Relaxed structures: P63mc MoN(10-10) on Pm-3m Cu3Au(100)

2 cells of MoN(10-10) on 5 of Cu3Au(100), with [1-21-3] along [012]; the film is strained by +4.5% and +2.8% in the plane and −2.5% along its normal. The learned potential PET-MAD placed the film on the substrate, for up to three pairs of terminations. DFT then relaxed up to 6 Å on each side of the interface, with the rest of the substrate held and the rest of the film rigid, and the same atoms of each slab alone.

The interface (20 Au, 60 Cu, 48 Mo and 48 N atoms), relaxed in r2SCAN+rVV10:
176
Lattice="3.726 7.4519 0 -7.4519 3.726 0 0 0 40.96" pbc="T T F"
Au -3.728 3.723 6.505
Au -0.002 3.723 6.505
Au -3.728 7.449 6.505
Au -0.002 7.449 6.505
Au 3.724 7.449 6.505
Cu -1.863 1.86 6.642
Cu -5.588 5.586 6.642
Cu -1.863 5.586 6.642
Cu 1.864 5.586 6.642
Cu -1.863 9.312 6.642
Cu -3.723 1.861 8.363
Cu 0.003 1.861 8.363
Cu -5.589 3.723 8.363
Cu -1.863 3.723 8.363
Cu -3.723 5.587 8.363
Cu 0.003 5.587 8.363
Cu -5.589 7.449 8.363
Cu -1.863 7.449 8.363
Cu 1.863 7.449 8.363
Cu -3.723 9.313 8.363
Cu -1.864 1.862 10.213
Au -3.727 3.725 10.224
Au -0.001 3.726 10.224
Cu -5.59 5.588 10.213
Cu -1.864 5.588 10.213
Cu 1.862 5.588 10.213
Au -3.727 7.452 10.224
Au -0.001 7.452 10.224
Au 3.725 7.452 10.224
Cu -1.864 9.314 10.213
Cu -3.726 1.863 12.065
Cu 0 1.863 12.065
Cu -5.589 3.726 12.065
Cu -1.863 3.726 12.065
Cu 1.863 3.726 12.065
Cu -3.726 5.589 12.065
Cu 0 5.589 12.065
Cu -1.863 7.452 12.065
Cu 1.863 7.452 12.065
Cu -3.726 9.315 12.065
Au 0 0 13.928
Cu -1.863 1.863 13.928
Au -3.726 3.726 13.928
Au 0 3.726 13.928
Cu -5.589 5.589 13.928
Cu -1.863 5.589 13.928
Cu 1.863 5.589 13.928
Au -3.726 7.452 13.928
Au 0 7.452 13.928
Cu -1.863 9.315 13.928
Cu 0.001 1.855 15.813
Cu -5.596 3.735 15.788
Cu -1.844 3.739 15.79
Cu -3.727 5.601 15.797
Cu -0.013 5.603 15.796
Cu -5.589 7.416 15.787
Cu -1.863 7.449 15.816
Cu 1.86 7.464 15.797
Cu -3.712 9.309 15.79
Cu 0.009 9.296 15.783
Cu 1.854 5.589 17.515
Cu -1.868 1.861 17.629
Au -3.721 3.722 17.61
Cu -1.849 5.59 17.647
Cu -1.845 9.302 17.599
Au 0.029 3.711 17.681
Cu -5.593 5.603 17.708
Au -3.76 7.446 17.698
Au 0.021 7.481 17.731
Au -3.72 11.152 17.687
Cu -3.83 2.027 19.488
Cu -1.749 3.722 19.54
Cu 1.844 4.177 19.521
Cu -3.562 5.392 19.534
Cu -1.959 7.314 19.549
Cu -0.239 1.674 19.552
Cu -5.589 3.954 19.592
Cu -0.17 5.678 19.576
Cu 1.967 6.925 19.608
Cu -3.341 9.39 19.596
N -0.843 2.668 21.144
N -2.703 8.298 21.171
N -5.418 7.181 21.27
N 0.163 9.033 21.29
Mo -1.597 0.829 21.933
Mo -2.824 3.454 21.947
Mo 0.273 4.453 21.915
Mo -3.474 6.431 21.938
Mo -4.689 9.056 21.941
Mo -1.601 10.045 21.942
Mo -6.485 5.376 21.953
Mo -0.896 7.245 21.969
N -4.547 4.554 22.546
N -1.717 5.326 22.526
N -3.576 10.914 22.528
N 1.025 6.404 22.559
N -2.215 2.191 23.489
N 0.585 3.036 23.496
N -4.081 7.778 23.5
N -1.273 8.628 23.509
Mo -0.397 1.207 24.178
Mo -4.115 3.028 24.188
Mo 1.465 4.888 24.174
Mo -2.26 6.796 24.18
Mo -1.233 4.052 24.282
Mo -4.916 5.85 24.278
Mo 0.67 7.706 24.285
Mo -3.091 9.639 24.287
N -5.935 4.038 25.038
N -3.123 4.915 25.046
N -0.345 5.896 25.036
N 2.464 6.77 25.046
N -0.774 2.506 25.893
N -5.5 7.375 25.899
N -2.639 8.099 25.896
N 0.093 9.239 25.9
Mo -2.522 3.587 26.698
Mo -0.007 4.432 26.676
Mo -6.25 5.449 26.673
Mo -3.733 6.294 26.689
Mo -0.661 7.311 26.673
Mo 1.855 8.157 26.689
Mo -4.385 9.176 26.698
Mo -1.87 10.021 26.676
N -4.507 4.373 27.473
N -1.766 5.527 27.463
N 1.082 6.236 27.473
N -3.629 11.116 27.463
N -2.204 2.138 28.332
N 0.588 3.085 28.314
N -4.067 7.727 28.332
N -1.275 8.674 28.314
Mo -1.252 4.019 28.994
Mo -5.039 5.866 28.995
Mo 0.55 7.729 28.995
Mo -3.115 9.608 28.994
Mo -0.316 1.227 29.212
Mo -4.102 3.074 29.213
Mo 1.487 4.937 29.213
Mo -2.179 6.816 29.212
N -5.938 4.007 29.908
N -3.145 4.95 29.894
N -0.349 5.87 29.908
N 2.444 6.813 29.894
N -0.847 2.703 30.762
N -5.45 7.181 30.762
N -2.71 8.292 30.762
N 0.139 9.044 30.762
Mo -2.782 3.483 31.527
Mo 0.224 4.469 31.544
Mo -6.521 5.391 31.531
Mo -3.525 6.399 31.526
Mo -0.932 7.254 31.531
Mo 2.064 8.262 31.526
Mo -4.645 9.072 31.527
Mo -1.639 10.058 31.544
N -4.572 4.552 32.266
N -1.729 5.328 32.266
N 1.017 6.415 32.266
N -3.592 10.917 32.266
N -2.229 2.172 33.419
N 0.582 3.06 33.41
N -4.092 7.761 33.419
N -1.281 8.649 33.41
Mo -0.366 1.121 33.761
Mo -4.143 3.148 33.766
Mo 1.446 5.011 33.766
Mo -2.229 6.71 33.761
Mo -1.285 4.192 33.856
Mo -4.89 5.736 33.853
Mo 0.699 7.599 33.853
Mo -3.147 9.781 33.856
N -5.947 4.055 34.53
N -3.123 4.907 34.531
N -0.358 5.918 34.53
N 2.466 6.77 34.531

The strained slab of P63mc MoN(10-10) alone (48 Mo and 48 N atoms), relaxed in r2SCAN+rVV10:
96
Lattice="3.726 7.4519 0 -7.4519 3.726 0 0 0 26.88" pbc="T T F"
N -0.784 2.618 6.803
N -5.438 7.258 6.804
N -2.647 8.207 6.803
N 0.151 9.121 6.804
Mo -1.668 0.872 7.532
Mo -2.693 3.41 7.537
Mo 0.258 4.399 7.536
Mo -6.487 5.48 7.539
Mo -3.531 6.461 7.532
Mo -0.898 7.343 7.539
Mo -4.556 8.999 7.537
Mo -1.605 9.988 7.536
N -4.52 4.514 7.892
N -1.701 5.363 7.894
N 1.069 6.377 7.892
N -3.563 10.952 7.894
N -2.183 2.152 9.071
N 0.618 3.065 9.073
N -4.046 7.741 9.071
N -1.245 8.654 9.073
Mo -0.339 1.193 9.747
Mo -4.063 3.079 9.746
Mo 1.526 4.941 9.746
Mo -2.202 6.782 9.748
Mo -1.236 4.028 9.808
Mo -4.941 5.86 9.809
Mo 0.648 7.723 9.809
Mo -3.099 9.617 9.808
N -5.907 4.018 10.567
N -3.107 4.924 10.576
N -0.318 5.881 10.567
N 2.482 6.786 10.576
N -0.755 2.518 11.415
N -5.472 7.364 11.416
N -2.618 8.107 11.415
N 0.116 9.227 11.416
Mo -2.504 3.582 12.241
Mo 0.012 4.427 12.22
Mo -6.231 5.443 12.216
Mo -3.715 6.289 12.232
Mo -0.642 7.306 12.216
Mo 1.874 8.152 12.232
Mo -4.367 9.17 12.241
Mo -1.851 10.016 12.22
N -4.489 4.368 13.017
N -1.747 5.521 13.007
N 1.1 6.231 13.017
N -3.61 11.11 13.007
N -2.186 2.133 13.875
N 0.607 3.08 13.858
N -4.049 7.722 13.875
N -1.256 8.669 13.858
Mo -1.233 4.014 14.538
Mo -5.021 5.861 14.539
Mo 0.568 7.724 14.539
Mo -3.096 9.603 14.538
Mo -0.297 1.222 14.755
Mo -4.083 3.069 14.757
Mo 1.505 4.931 14.757
Mo -2.161 6.81 14.755
N -3.127 4.945 15.437
N 2.462 6.808 15.437
N -5.92 4.002 15.451
N -0.331 5.865 15.451
N -0.828 2.698 16.305
N -5.431 7.176 16.306
N -2.691 8.287 16.305
N 0.158 9.039 16.306
Mo -2.763 3.478 17.07
Mo 0.243 4.464 17.087
Mo -6.502 5.386 17.074
Mo -3.506 6.394 17.07
Mo -0.913 7.249 17.074
Mo 2.083 8.257 17.07
Mo -4.626 9.067 17.07
Mo -1.62 10.053 17.087
N -4.554 4.547 17.81
N -1.71 5.322 17.809
N 1.035 6.41 17.81
N -3.573 10.911 17.809
N -2.21 2.166 18.963
N 0.601 3.055 18.954
N -4.073 7.755 18.963
N -1.262 8.644 18.954
Mo -0.348 1.115 19.305
Mo -4.124 3.143 19.309
Mo 1.465 5.006 19.309
Mo -2.211 6.704 19.305
Mo -1.266 4.186 19.399
Mo -4.871 5.73 19.396
Mo 0.718 7.593 19.396
Mo -3.129 9.775 19.399
N -5.929 4.05 20.073
N -3.104 4.901 20.074
N -0.34 5.913 20.073
N 2.485 6.764 20.074

The interface (20 Au, 60 Cu, 48 Mo and 48 N atoms), relaxed in r2SCAN+rVV10:
176
Lattice="3.726 7.4519 0 -7.4519 3.726 0 0 0 40.96" pbc="T T F"
Au -3.728 3.723 6.506
Au -0.002 3.723 6.506
Au -3.728 7.449 6.506
Au -0.002 7.449 6.506
Au 3.724 7.449 6.506
Cu -1.863 1.86 6.644
Cu -5.588 5.586 6.644
Cu -1.863 5.586 6.644
Cu 1.864 5.586 6.644
Cu -1.863 9.312 6.644
Cu -3.723 1.861 8.365
Cu 0.003 1.861 8.365
Cu -5.589 3.723 8.365
Cu -1.863 3.723 8.365
Cu -3.723 5.587 8.365
Cu 0.003 5.587 8.365
Cu -5.589 7.449 8.365
Cu -1.863 7.449 8.365
Cu 1.863 7.449 8.365
Cu -3.723 9.313 8.365
Cu -1.864 1.862 10.215
Au -3.727 3.725 10.225
Au -0.001 3.726 10.225
Cu -5.59 5.588 10.215
Cu -1.864 5.588 10.215
Cu 1.862 5.588 10.215
Au -3.727 7.452 10.225
Au -0.001 7.452 10.225
Au 3.725 7.452 10.225
Cu -1.864 9.314 10.215
Cu -3.726 1.863 12.067
Cu 0 1.863 12.067
Cu -5.589 3.726 12.067
Cu -1.863 3.726 12.067
Cu 1.863 3.726 12.067
Cu -3.726 5.589 12.067
Cu 0 5.589 12.067
Cu -1.863 7.452 12.067
Cu 1.863 7.452 12.067
Cu -3.726 9.315 12.067
Au 0 0 13.93
Cu -1.863 1.863 13.93
Au -3.726 3.726 13.93
Au 0 3.726 13.93
Cu -5.589 5.589 13.93
Cu -1.863 5.589 13.93
Cu 1.863 5.589 13.93
Au -3.726 7.452 13.93
Au 0 7.452 13.93
Cu -1.863 9.315 13.93
Cu -3.727 1.874 15.796
Cu -0.016 1.877 15.796
Cu -5.59 3.691 15.785
Cu -1.862 3.726 15.813
Cu 1.86 3.738 15.795
Cu -3.715 5.584 15.789
Cu 0.008 5.569 15.782
Cu -1.87 7.463 15.789
Cu 1.878 7.462 15.788
Cu -3.724 9.309 15.809
Cu -5.598 5.584 17.512
Cu -1.851 1.867 17.643
Cu -1.847 5.58 17.6
Cu 1.855 5.588 17.625
Au 0.003 7.446 17.608
Au -3.759 3.721 17.689
Au 0.021 3.754 17.726
Au -3.719 7.431 17.679
Cu -1.869 9.335 17.709
Au -3.706 11.167 17.673
Cu -1.964 3.6 19.537
Cu -5.616 4.148 19.506
Cu -0.097 5.746 19.48
Cu 1.981 7.463 19.543
Cu -3.969 9.134 19.54
Cu 0.162 9.12 19.523
Cu -0.166 1.957 19.573
Cu -3.362 5.669 19.589
Cu -5.489 6.931 19.593
Cu -1.864 7.679 19.589
N 2.855 6.38 21.138
N -2.733 4.563 21.16
N -5.454 3.444 21.263
N 0.129 5.292 21.284
Mo 0.195 0.698 21.921
Mo -3.539 2.685 21.94
Mo -0.924 3.517 21.945
Mo 2.054 4.528 21.94
Mo -4.724 5.305 21.903
Mo -1.675 6.295 21.94
Mo 0.857 7.152 21.905
Mo -2.787 9.106 21.932
N -1.761 1.599 22.529
N -3.62 7.192 22.532
N -0.853 8.258 22.545
N 0.994 2.653 22.556
N -4.09 4.097 23.503
N -1.264 4.867 23.514
N 1.499 5.968 23.493
N -3.127 10.454 23.508
Mo -2.283 3.038 24.195
Mo 0.707 4.014 24.215
Mo -6.025 4.913 24.194
Mo -3.041 5.921 24.238
Mo -0.432 6.779 24.212
Mo 2.55 7.784 24.235
Mo -4.146 8.627 24.195
Mo -1.155 9.607 24.209
N -0.377 2.252 25.025
N -4.985 6.702 25.027
N -2.243 7.844 25.025
N 0.606 8.568 25.029
N -5.512 3.545 25.888
N -2.712 4.447 25.901
N 0.08 5.411 25.885
N 2.88 6.306 25.9
Mo 0.096 0.744 26.567
Mo -3.691 2.591 26.568
Mo 1.898 4.454 26.568
Mo -1.767 6.333 26.567
Mo -0.831 3.541 26.785
Mo -4.617 5.388 26.786
Mo 0.972 7.251 26.786
Mo -2.694 9.13 26.785
N -1.79 1.663 27.45
N -3.653 7.252 27.45
N 1.004 2.6 27.467
N -0.859 8.189 27.467
N -4.089 3.893 28.311
N -1.346 5.046 28.315
N 1.5 5.756 28.311
N -3.209 10.635 28.315
Mo -2.108 3.105 29.085
Mo 0.409 3.951 29.101
Mo -5.832 4.97 29.11
Mo -3.317 5.815 29.088
Mo -0.243 6.832 29.11
Mo 2.272 7.678 29.088
Mo -3.971 8.694 29.085
Mo -1.454 9.54 29.101
N -0.357 2.035 29.89
N -5.076 6.897 29.887
N -2.22 7.623 29.89
N 0.513 8.76 29.887
N -2.713 4.455 30.743
N 2.876 6.318 30.743
N -5.512 3.536 30.754
N 0.077 5.399 30.754
Mo -0.857 3.53 31.487
Mo -4.56 5.388 31.49
Mo 1.029 7.251 31.49
Mo -2.72 9.119 31.487
Mo 0.083 0.673 31.583
Mo -3.664 2.647 31.578
Mo 1.925 4.51 31.578
Mo -1.78 6.262 31.583
N -1.786 1.67 32.257
N 1.012 2.589 32.253
N -3.649 7.258 32.257
N -0.851 8.178 32.253
N -4.126 4.035 33.363
N -1.308 4.891 33.369
N 1.463 5.898 33.363
N -3.171 10.479 33.369
Mo -2.296 2.915 33.789
Mo 0.676 3.901 33.787
Mo -6.103 5.019 33.79
Mo -3.14 6.013 33.796
Mo -0.515 6.882 33.79
Mo 2.449 7.876 33.796
Mo -4.159 8.504 33.789
Mo -1.187 9.49 33.787
N -0.41 2.203 34.512
N -5.024 6.72 34.513
N -2.273 7.792 34.512
N 0.565 8.583 34.513

The strained slab of P63mc MoN(10-10) alone (48 Mo and 48 N atoms), relaxed in r2SCAN+rVV10:
96
Lattice="3.726 7.4519 0 -7.4519 3.726 0 0 0 26.88" pbc="T T F"
N -5.483 3.532 6.817
N -2.691 4.471 6.817
N 0.106 5.395 6.817
N 2.898 6.334 6.817
Mo -0.893 3.663 7.523
Mo -4.518 5.258 7.523
Mo 1.071 7.121 7.522
Mo -2.756 9.252 7.523
Mo 0.129 0.669 7.561
Mo -3.644 2.675 7.559
Mo 1.945 4.538 7.559
Mo -1.734 6.258 7.561
N -1.758 1.666 7.902
N 1.032 2.608 7.888
N -3.621 7.255 7.902
N -0.831 8.197 7.888
N -4.091 4.047 9.09
N -1.271 4.892 9.09
N 1.498 5.91 9.089
N -3.134 10.481 9.089
Mo -2.267 3.029 9.774
Mo 0.643 4.004 9.777
Mo -6.006 4.932 9.775
Mo -3.097 5.903 9.781
Mo -0.417 6.795 9.775
Mo 2.492 7.766 9.781
Mo -4.13 8.618 9.774
Mo -1.22 9.593 9.777
N -0.382 2.235 10.575
N -4.987 6.704 10.576
N -2.245 7.824 10.575
N 0.603 8.567 10.576
N -5.488 3.531 11.419
N -2.691 4.46 11.441
N 0.101 5.394 11.419
N 2.898 6.323 11.441
Mo 0.124 0.746 12.128
Mo -3.663 2.593 12.128
Mo 1.926 4.455 12.128
Mo -1.739 6.335 12.128
Mo -0.803 3.542 12.345
Mo -4.589 5.389 12.346
Mo 1 7.252 12.346
Mo -2.666 9.131 12.345
N -1.761 1.664 13.01
N 1.032 2.601 13.027
N -3.624 7.253 13.01
N -0.831 8.19 13.027
N -4.06 3.894 13.871
N -1.318 5.047 13.875
N 1.528 5.757 13.871
N -3.181 10.636 13.875
Mo -2.08 3.107 14.645
Mo -3.289 5.816 14.648
Mo 2.3 7.679 14.648
Mo -3.943 8.695 14.645
Mo 0.437 3.952 14.661
Mo -5.804 4.971 14.67
Mo -0.215 6.834 14.67
Mo -1.426 9.541 14.661
N -0.329 2.036 15.45
N -5.048 6.899 15.447
N -2.192 7.625 15.45
N 0.541 8.761 15.447
N -5.484 3.537 16.314
N -2.685 4.457 16.303
N 0.105 5.4 16.314
N 2.905 6.319 16.303
Mo -0.829 3.531 17.047
Mo -4.532 5.389 17.05
Mo 1.057 7.252 17.05
Mo -2.692 9.12 17.047
Mo 0.111 0.675 17.143
Mo -3.636 2.648 17.139
Mo 1.953 4.511 17.139
Mo -1.752 6.264 17.143
N -1.758 1.671 17.817
N 1.04 2.591 17.813
N -3.621 7.26 17.817
N -0.823 8.179 17.813
N -4.098 4.037 18.923
N -1.28 4.892 18.929
N 1.491 5.899 18.923
N -3.143 10.481 18.929
Mo -2.268 2.916 19.349
Mo 0.704 3.903 19.347
Mo -4.131 8.505 19.349
Mo -1.159 9.492 19.347
Mo -6.075 5.021 19.35
Mo -3.111 6.014 19.356
Mo -0.486 6.883 19.35
Mo 2.478 7.877 19.356
N -0.382 2.204 20.073
N -4.995 6.721 20.073
N -2.245 7.793 20.073
N 0.594 8.584 20.073

The interface (20 Au, 60 Cu, 48 Mo and 48 N atoms), relaxed in r2SCAN+rVV10:
176
Lattice="3.726 7.4519 0 -7.4519 3.726 0 0 0 43.2" pbc="T T F"
Cu -0.002 1.86 7.552
Cu -5.591 3.721 7.553
Cu -1.865 3.721 7.553
Cu 1.861 3.721 7.553
Cu -3.728 5.586 7.552
Cu -0.002 5.586 7.552
Cu -1.865 7.447 7.553
Cu 1.861 7.447 7.553
Cu -3.728 9.312 7.552
Cu -0.002 9.312 7.552
Cu -1.865 1.862 9.35
Cu -5.591 5.588 9.35
Cu -1.865 5.588 9.35
Cu 1.861 5.588 9.35
Cu -1.865 9.314 9.35
Au -0.001 0 9.358
Au -3.727 3.726 9.358
Au -0.001 3.726 9.358
Au -3.727 7.452 9.358
Au -0.001 7.452 9.358
Cu -0.009 1.862 11.217
Cu -5.59 3.724 11.217
Cu -1.865 3.724 11.217
Cu 1.861 3.724 11.217
Cu -3.735 5.588 11.217
Cu -0.009 5.588 11.217
Cu -1.865 7.45 11.217
Cu 1.861 7.45 11.217
Cu -3.735 9.314 11.217
Cu -0.009 9.314 11.217
Au 0 0 13.069
Cu -1.863 1.863 13.069
Au -3.726 3.726 13.069
Au 0 3.726 13.069
Cu -5.589 5.589 13.069
Cu -1.863 5.589 13.069
Cu 1.863 5.589 13.069
Au -3.726 7.452 13.069
Au 0 7.452 13.069
Cu -1.863 9.315 13.069
Cu -3.726 1.863 14.932
Cu 0 1.863 14.932
Cu -5.589 3.726 14.932
Cu -1.863 3.726 14.932
Cu 1.863 3.726 14.932
Cu -3.726 5.589 14.932
Cu 0 5.589 14.932
Cu -1.863 7.452 14.932
Cu 1.863 7.452 14.932
Cu -3.726 9.315 14.932
Cu -1.863 1.867 16.801
Au -3.726 3.749 16.796
Au -0.002 3.734 16.813
Cu -5.582 5.601 16.805
Cu -1.861 5.586 16.82
Cu 1.85 5.583 16.811
Au -0.004 7.435 16.806
Au -3.731 7.45 16.812
Cu -1.869 9.306 16.824
Au -3.726 11.165 16.782
Cu -3.719 1.877 18.601
Cu 0.029 1.853 18.62
Cu -5.575 3.756 18.648
Cu -1.834 3.738 18.709
Cu -3.684 5.597 18.739
Cu -0.013 5.564 18.739
Cu -5.574 7.446 18.715
Cu -1.914 7.415 18.691
Cu 1.843 7.449 18.662
Cu -3.813 9.32 18.678
Cu -1.93 9.333 20.415
Au -0.007 0.065 20.459
Cu -1.847 1.854 20.508
Au -3.694 3.561 20.528
Au -0.084 7.599 20.504
Au 0.106 3.537 20.611
Cu -5.404 5.535 20.608
Cu -1.841 5.563 20.555
Cu 1.715 5.648 20.616
Au -3.789 7.581 20.664
N -4.575 4.655 22.442
N 1.13 6.33 22.439
N -1.696 5.405 22.48
N -3.518 10.943 22.54
Mo -5.305 2.762 23.155
Mo -2.735 3.606 23.179
Mo 0.224 4.587 23.175
Mo -6.485 5.37 23.179
Mo -3.44 6.361 23.156
Mo -0.83 7.218 23.19
Mo 2.136 8.188 23.159
Mo -4.566 9.155 23.186
N -0.829 2.702 23.711
N -5.423 7.244 23.703
N -2.602 8.304 23.702
N 0.197 9.102 23.654
N -5.903 4.072 24.707
N -3.103 4.936 24.723
N -0.323 5.938 24.725
N 2.493 6.801 24.726
Mo -0.368 1.213 25.391
Mo -4.073 3.103 25.393
Mo 1.51 4.951 25.389
Mo -2.215 6.814 25.391
Mo -1.181 4.029 25.48
Mo -4.934 5.942 25.476
Mo 0.665 7.8 25.465
Mo -3.019 9.621 25.469
N -2.176 2.199 26.239
N 0.633 3.083 26.243
N -4.04 7.796 26.229
N -1.225 8.674 26.244
N -7.325 3.681 27.095
N -4.465 4.405 27.092
N -1.739 5.545 27.102
N 1.122 6.279 27.093
Mo -2.491 3.618 27.878
Mo 0.026 4.464 27.895
Mo -6.215 5.482 27.904
Mo -3.7 6.328 27.882
Mo -0.626 7.345 27.904
Mo 1.889 8.191 27.882
Mo -4.354 9.207 27.878
Mo -1.837 10.053 27.895
N -3.596 1.834 28.669
N -0.748 2.543 28.679
N -5.458 7.422 28.669
N -2.611 8.132 28.679
N -5.897 4.034 29.538
N -3.105 4.981 29.52
N -0.308 5.897 29.538
N 2.484 6.844 29.52
Mo -1.28 4.036 30.201
Mo -4.944 5.915 30.2
Mo 0.644 7.778 30.2
Mo -3.143 9.625 30.201
Mo -0.343 1.244 30.419
Mo -4.009 3.123 30.418
Mo 1.58 4.985 30.418
Mo -2.206 6.833 30.419
N -2.179 2.177 31.114
N 0.614 3.12 31.1
N -4.042 7.766 31.114
N -1.249 8.709 31.1
N -4.539 4.599 31.968
N -1.691 5.351 31.968
N 1.05 6.462 31.968
N -3.554 10.94 31.968
Mo -5.355 2.706 32.732
Mo -2.762 3.561 32.737
Mo 0.234 4.569 32.732
Mo -6.475 5.379 32.733
Mo -3.469 6.365 32.75
Mo -0.886 7.242 32.733
Mo 2.12 8.228 32.75
Mo -4.625 9.15 32.737
N -0.813 2.722 33.472
N -5.422 7.223 33.472
N -2.676 8.311 33.472
N 0.167 9.086 33.472
N -5.922 4.067 34.625
N -3.111 4.956 34.616
N -0.333 5.93 34.625
N 2.478 6.819 34.616
Mo -0.384 1.318 34.971
Mo -4.059 3.017 34.967
Mo 1.53 4.88 34.967
Mo -2.247 6.907 34.971
Mo -1.13 3.905 35.059
Mo -4.977 6.088 35.062
Mo 0.612 7.95 35.062
Mo -2.993 9.494 35.059
N -2.188 2.225 35.736
N 0.637 3.076 35.736
N -4.051 7.814 35.736
N -1.226 8.665 35.736
